Relaxed crystal structures

NiPtGeSi (P21/m), relaxed in r2SCAN:
{"group": "P2_1/m", "cell": {"a": 5.427, "b": 3.525, "c": 5.943, "beta": 90.15}, "sites": [["Pt", "2e", -0.0046, 0.25, 0.2088], ["Ni", "2e", 0.5071, 0.25, 0.3227], ["Si", "2e", 0.2018, 0.25, 0.5793], ["Ge", "2e", 0.6667, 0.25, 0.9093]]}

Ni8Zn3Si13 (F-43m), relaxed in r2SCAN:
{"group": "F-43m", "cell": {"a": 10.804}, "sites": [["Zn", "4a", 0, 0, 0], ["Zn", "4b", 0.5, 0.5, 0.5], ["Zn", "4c", 0.25, 0.25, 0.25], ["Si", "4d", 0.75, 0.75, 0.75], ["Ni", "16e", 0.1248, 0.1248, 0.1248], ["Ni", "16e", 0.6287, 0.6287, 0.6287], ["Si", "24f", 0.2507, 0, 0], ["Si", "24g", 0.001, 0.25, 0.25]]}

Ni12Pt12Si22BAs (P1), relaxed in r2SCAN:
{"group": "P1", "cell": {"a": 8.638, "b": 8.615, "c": 9.082, "alpha": 97.29, "beta": 97.42, "gamma": 75.85}, "sites": [["Pt", "1a", 0.976, 0.975, 0.15], ["Pt", "1a", 0.4606, 0.4627, 0.1336], ["Pt", "1a", 0.1442, 0.139, 0.4803], ["Pt", "1a", 0.644, 0.6363, 0.4764], ["Pt", "1a", 0.3104, 0.3134, 0.8325], ["Pt", "1a", 0.8063, 0.8038, 0.8076], ["Pt", "1a", 0.1936, 0.19, 0.179], ["Pt", "1a", 0.6936, 0.6853, 0.1785], ["Pt", "1a", 0.36, 0.3546, 0.5157], ["Pt", "1a", 0.8584, 0.8543, 0.5111], ["Pt", "1a", 0.5257, 0.5244, 0.8456], ["Pt", "1a", 0.0249, 0.0259, 0.8434], ["Ni", "1a", 0.1945, 0.6785, 0.186], ["Ni", "1a", 0.6923, 0.1864, 0.1825], ["Ni", "1a", 0.3595, 0.849, 0.5134], ["Ni", "1a", 0.8604, 0.3502, 0.5139], ["Ni", "1a", 0.5244, 0.0182, 0.8482], ["Ni", "1a", 0.0266, 0.5106, 0.8504], ["Ni", "1a", 0.9957, 0.4742, 0.1366], ["Ni", "1a", 0.4761, 0.9756, 0.1417], ["Ni", "1a", 0.1455, 0.643, 0.4774], ["Ni", "1a", 0.6423, 0.143, 0.4746], ["Ni", "1a", 0.3129, 0.8131, 0.807], ["Ni", "1a", 0.8097, 0.3094, 0.8099], ["Si", "1a", 0.952, 0.7408, 0.2719], ["Si", "1a", 0.4488, 0.2435, 0.2724], ["Si", "1a", 0.1168, 0.911, 0.6042], ["Si", "1a", 0.6184, 0.4099, 0.6059], ["Si", "1a", 0.2826, 0.0804, 0.9407], ["Si", "1a", 0.7864, 0.5753, 0.9403], ["B", "1a", 0.2199, 0.4041, 0.0579], ["Si", "1a", 0.7191, 0.9169, 0.0508], ["Si", "1a", 0.3873, 0.5786, 0.3806], ["Si", "1a", 0.8855, 0.0832, 0.3871], ["Si", "1a", 0.552, 0.7489, 0.7163], ["Si", "1a", 0.0567, 0.2523, 0.7217], ["Si", "1a", 0.4055, 0.7325, 0.0534], ["Si", "1a", 0.903, 0.2385, 0.053], ["Si", "1a", 0.5663, 0.9013, 0.3841], ["Si", "1a", 0.0694, 0.4024, 0.383], ["Si", "1a", 0.7319, 0.0694, 0.7171], ["Si", "1a", 0.2373, 0.5649, 0.7165], ["Si", "1a", 0.7697, 0.4255, 0.2706], ["Si", "1a", 0.2681, 0.9241, 0.2715], ["Si", "1a", 0.9376, 0.5898, 0.6077], ["Si", "1a", 0.4327, 0.0927, 0.6085], ["As", "1a", 0.1058, 0.7546, 0.9401], ["Si", "1a", 0.604, 0.2569, 0.9398]]}

Ni16Pt16Ge6Si24BAs (P1), relaxed in r2SCAN:
{"group": "P1", "cell": {"a": 8.691, "b": 8.673, "c": 12.051, "alpha": 89.02, "beta": 89.03, "gamma": 75.82}, "sites": [["Pt", "1a", 0.957, 0.956, 0.115], ["Pt", "1a", 0.4352, 0.4505, 0.1031], ["Pt", "1a", 0.0794, 0.0839, 0.3607], ["Pt", "1a", 0.5784, 0.5814, 0.36], ["Pt", "1a", 0.2032, 0.2088, 0.6093], ["Pt", "1a", 0.7024, 0.707, 0.6056], ["Pt", "1a", 0.3184, 0.3447, 0.8733], ["Pt", "1a", 0.8255, 0.8343, 0.85], ["Pt", "1a", 0.1696, 0.1738, 0.1395], ["Pt", "1a", 0.6695, 0.6652, 0.1409], ["Pt", "1a", 0.2909, 0.2967, 0.386], ["Pt", "1a", 0.7908, 0.7947, 0.3833], ["Pt", "1a", 0.4136, 0.42, 0.6334], ["Pt", "1a", 0.9138, 0.9202, 0.63], ["Pt", "1a", 0.5355, 0.5499, 0.8771], ["Pt", "1a", 0.0359, 0.0485, 0.8766], ["Ni", "1a", 0.165, 0.6616, 0.1411], ["Ni", "1a", 0.6669, 0.1717, 0.147], ["Ni", "1a", 0.2894, 0.7883, 0.3863], ["Ni", "1a", 0.7906, 0.2909, 0.3848], ["Ni", "1a", 0.4132, 0.9161, 0.6326], ["Ni", "1a", 0.9146, 0.4156, 0.6338], ["Ni", "1a", 0.5392, 0.0394, 0.8694], ["Ni", "1a", 0.0405, 0.5397, 0.8801], ["Ni", "1a", 0.9816, 0.4656, 0.1068], ["Ni", "1a", 0.4515, 0.9637, 0.1211], ["Ni", "1a", 0.0803, 0.5869, 0.3585], ["Ni", "1a", 0.5795, 0.0877, 0.3576], ["Ni", "1a", 0.2033, 0.7127, 0.6057], ["Ni", "1a", 0.7035, 0.2143, 0.6026], ["Ni", "1a", 0.3261, 0.8386, 0.8443], ["Ni", "1a", 0.8275, 0.3352, 0.8462], ["Si", "1a", 0.9145, 0.712, 0.205], ["Si", "1a", 0.4116, 0.2162, 0.2067], ["Si", "1a", 0.0369, 0.8392, 0.4526], ["Si", "1a", 0.5372, 0.3394, 0.4532], ["Si", "1a", 0.1589, 0.9663, 0.6995], ["Si", "1a", 0.6607, 0.4642, 0.7009], ["Ge", "1a", 0.2906, 0.0846, 0.9559], ["Ge", "1a", 0.7896, 0.5832, 0.9555], ["B", "1a", 0.2091, 0.4067, 0.0453], ["Ge", "1a", 0.7007, 0.9238, 0.0367], ["Si", "1a", 0.3336, 0.5368, 0.2861], ["Si", "1a", 0.8341, 0.0379, 0.2907], ["Si", "1a", 0.4558, 0.6639, 0.5383], ["Si", "1a", 0.957, 0.1646, 0.5382], ["Si", "1a", 0.5812, 0.7879, 0.7839], ["Si", "1a", 0.0852, 0.2918, 0.7893], ["Ge", "1a", 0.3966, 0.7335, 0.0379], ["Ge", "1a", 0.8981, 0.2374, 0.038], ["Si", "1a", 0.5143, 0.8548, 0.2926], ["Si", "1a", 0.0172, 0.3577, 0.2871], ["Si", "1a", 0.6384, 0.9825, 0.5372], ["Si", "1a", 0.1381, 0.4829, 0.539], ["Si", "1a", 0.7638, 0.1066, 0.7818], ["Si", "1a", 0.2662, 0.6038, 0.7842], ["Si", "1a", 0.73, 0.3992, 0.2061], ["Si", "1a", 0.2259, 0.8977, 0.2075], ["Si", "1a", 0.856, 0.5198, 0.4532], ["Si", "1a", 0.3541, 0.0208, 0.4534], ["Si", "1a", 0.9779, 0.646, 0.7026], ["Si", "1a", 0.4764, 0.1489, 0.6994], ["As", "1a", 0.1024, 0.7696, 0.9531], ["Ge", "1a", 0.6014, 0.2668, 0.9542]]}

Ni16Pt16Ge6Si24BAs (P1), relaxed in r2SCAN:
{"group": "P1", "cell": {"a": 5.332, "b": 13.7, "c": 13.73, "alpha": 118.64, "beta": 90.06, "gamma": 89.88}, "sites": [["Pt", "1a", 0.001, 0.013, 0.115], ["Pt", "1a", 0.985, 0.4956, 0.1051], ["Pt", "1a", -0.0043, 0.2615, 0.3618], ["Pt", "1a", -0.0029, 0.7592, 0.3604], ["Pt", "1a", -0.0048, 0.0099, 0.6106], ["Pt", "1a", -0.0053, 0.5069, 0.6062], ["Pt", "1a", 0.9749, 0.2664, 0.872], ["Pt", "1a", -0.0089, 0.7548, 0.8513], ["Pt", "1a", 1.0004, 0.2412, 0.1403], ["Pt", "1a", 1, 0.7368, 0.1418], ["Pt", "1a", 0.9958, 0.4848, 0.3842], ["Pt", "1a", 0.9946, 0.9852, 0.3871], ["Pt", "1a", 0.9936, 0.2325, 0.6343], ["Pt", "1a", 0.9936, 0.7316, 0.6309], ["Pt", "1a", 0.9842, 0.4806, 0.878], ["Pt", "1a", 0.9887, 0.9798, 0.8779], ["Ni", "1a", 0.5009, 0.4836, 0.1418], ["Ni", "1a", 0.4988, 0.9931, 0.1491], ["Ni", "1a", 0.4994, 0.2319, 0.3844], ["Ni", "1a", 0.5012, 0.7317, 0.3873], ["Ni", "1a", 0.4974, 0.4798, 0.6324], ["Ni", "1a", 0.4986, 0.9819, 0.6356], ["Ni", "1a", 0.4999, 0.2275, 0.8795], ["Ni", "1a", 0.5016, 0.7251, 0.8717], ["Ni", "1a", 0.5172, 0.2755, 0.1068], ["Ni", "1a", 0.4882, 0.7695, 0.1226], ["Ni", "1a", 0.4922, 0.0128, 0.3603], ["Ni", "1a", 0.4932, 0.5114, 0.3575], ["Ni", "1a", 0.4893, 0.2595, 0.606], ["Ni", "1a", 0.4905, 0.7597, 0.604], ["Ni", "1a", 0.4913, 0.0048, 0.8468], ["Ni", "1a", 0.4886, 0.5028, 0.8453], ["Si", "1a", 0.2008, 0.415, 0.2053], ["Si", "1a", 0.1971, 0.9174, 0.2085], ["Si", "1a", 0.1981, 0.1647, 0.4545], ["Si", "1a", 0.1979, 0.6634, 0.4531], ["Si", "1a", 0.1935, 0.4119, 0.7006], ["Si", "1a", 0.196, 0.9117, 0.7016], ["Ge", "1a", 0.2039, 0.1641, 0.9571], ["Ge", "1a", 0.208, 0.6639, 0.9555], ["B", "1a", 0.8039, 0.3301, 0.0459], ["Ge", "1a", 0.7792, 0.8304, 0.0379], ["Si", "1a", 0.7977, 0.081, 0.2925], ["Si", "1a", 0.7963, 0.5776, 0.2867], ["Si", "1a", 0.79, 0.3282, 0.5389], ["Si", "1a", 0.7936, 0.8294, 0.5391], ["Si", "1a", 0.7949, 0.0819, 0.7902], ["Si", "1a", 0.7913, 0.576, 0.7846], ["Ge", "1a", 0.6624, 0.0855, 0.038], ["Ge", "1a", 0.6612, 0.5847, 0.0395], ["Si", "1a", 0.6602, 0.3303, 0.2874], ["Si", "1a", 0.6593, 0.8307, 0.2939], ["Si", "1a", 0.6552, 0.0794, 0.5408], ["Si", "1a", 0.6561, 0.5783, 0.5371], ["Si", "1a", 0.6598, 0.325, 0.7844], ["Si", "1a", 0.6597, 0.827, 0.7832], ["Si", "1a", 0.3309, 0.1696, 0.2058], ["Si", "1a", 0.3276, 0.6622, 0.2081], ["Si", "1a", 0.3351, 0.4134, 0.4526], ["Si", "1a", 0.3343, 0.9137, 0.4556], ["Si", "1a", 0.3271, 0.163, 0.7053], ["Si", "1a", 0.3306, 0.6613, 0.6991], ["As", "1a", 0.3357, 0.4106, 0.9544], ["Ge", "1a", 0.3302, 0.9111, 0.9557]]}

Ni2PtCuSi4 (Pm), no spin, relaxed in r2SCAN:
{"group": "Pm", "cell": {"a": 5.226, "b": 3.485, "c": 5.764, "beta": 90.52}, "sites": [["Pt", "1a", 0.0012, 0, 0.1994], ["Cu", "1b", 0.9918, 0.5, 0.8135], ["Ni", "1a", 0.5055, 0, 0.3196], ["Ni", "1b", 0.4919, 0.5, 0.7063], ["Si", "1a", 0.2008, 0, 0.598], ["Si", "1b", 0.799, 0.5, 0.4313], ["Si", "1a", 0.6549, 0, 0.9227], ["Si", "1b", 0.3383, 0.5, 0.0906]]}

Ni16Pt15AuGe7Si24B (P1), relaxed in r2SCAN:
{"group": "P1", "cell": {"a": 5.364, "b": 13.678, "c": 13.701, "alpha": 118.55, "beta": 89.95, "gamma": 89.96}, "sites": [["Pt", "1a", 0.001, 0.012, 0.115], ["Pt", "1a", 0.976, 0.4939, 0.0959], ["Pt", "1a", 0.9935, 0.2666, 0.3673], ["Pt", "1a", 0.9965, 0.7641, 0.3606], ["Pt", "1a", 0.9953, 0.0183, 0.6142], ["Pt", "1a", 0.9918, 0.517, 0.6124], ["Pt", "1a", 0.9689, 0.2754, 0.8725], ["Ni", "1a", 0.9902, 0.7588, 0.8509], ["Au", "1a", 0.0127, 0.2351, 0.1445], ["Pt", "1a", 0.0015, 0.7369, 0.1378], ["Pt", "1a", 0.9931, 0.4904, 0.3884], ["Pt", "1a", 0.995, 0.9907, 0.3898], ["Pt", "1a", 0.9939, 0.2435, 0.6427], ["Pt", "1a", 0.9935, 0.739, 0.6367], ["Ni", "1a", 0.9766, 0.4851, 0.8771], ["Pt", "1a", 0.9868, 0.9797, 0.8779], ["Pt", "1a", 0.4864, 0.4992, 0.1484], ["Ni", "1a", 0.5013, 0.9886, 0.1479], ["Ni", "1a", 0.4985, 0.2398, 0.3939], ["Ni", "1a", 0.501, 0.7446, 0.3964], ["Ni", "1a", 0.4945, 0.4857, 0.6364], ["Ni", "1a", 0.4986, 0.9872, 0.6369], ["Ni", "1a", 0.4978, 0.2376, 0.8832], ["Ni", "1a", 0.5027, 0.7278, 0.8726], ["Pt", "1a", 0.5222, 0.2763, 0.1071], ["Ni", "1a", 0.4923, 0.7759, 0.1214], ["Ni", "1a", 0.4921, 0.0186, 0.3633], ["Ni", "1a", 0.492, 0.5233, 0.3662], ["Ni", "1a", 0.4888, 0.2663, 0.6087], ["Ni", "1a", 0.4913, 0.769, 0.6092], ["Ni", "1a", 0.4909, 0.0042, 0.8439], ["Ni", "1a", 0.4881, 0.5127, 0.8473], ["Si", "1a", 0.175, 0.4224, 0.2088], ["Si", "1a", 0.1945, 0.919, 0.2101], ["Si", "1a", 0.1937, 0.1713, 0.4612], ["Si", "1a", 0.1984, 0.6714, 0.458], ["Si", "1a", 0.1872, 0.4233, 0.7098], ["Si", "1a", 0.1934, 0.9179, 0.7027], ["Ge", "1a", 0.195, 0.1647, 0.9491], ["Ge", "1a", 0.1857, 0.6635, 0.9456], ["B", "1a", 0.7609, 0.3403, 0.0287], ["Ge", "1a", 0.7865, 0.8282, 0.0297], ["Si", "1a", 0.7945, 0.0853, 0.2938], ["Si", "1a", 0.8052, 0.5844, 0.2905], ["Si", "1a", 0.7928, 0.337, 0.5457], ["Si", "1a", 0.7983, 0.8366, 0.5426], ["Si", "1a", 0.7883, 0.0876, 0.7919], ["Si", "1a", 0.8046, 0.5848, 0.793], ["Ge", "1a", 0.6544, 0.0755, 0.0339], ["Ge", "1a", 0.6692, 0.5904, 0.0291], ["Si", "1a", 0.6547, 0.3403, 0.3005], ["Si", "1a", 0.6632, 0.837, 0.2938], ["Si", "1a", 0.6566, 0.0868, 0.5437], ["Si", "1a", 0.6527, 0.5873, 0.544], ["Si", "1a", 0.6579, 0.3382, 0.7884], ["Si", "1a", 0.6678, 0.827, 0.787], ["Si", "1a", 0.3356, 0.1628, 0.217], ["Si", "1a", 0.3329, 0.6827, 0.216], ["Si", "1a", 0.3312, 0.4207, 0.4579], ["Si", "1a", 0.3336, 0.9221, 0.4589], ["Si", "1a", 0.3307, 0.1704, 0.7075], ["Si", "1a", 0.3271, 0.6679, 0.7033], ["Ge", "1a", 0.3151, 0.4209, 0.9465], ["Ge", "1a", 0.3188, 0.9078, 0.9538]]}
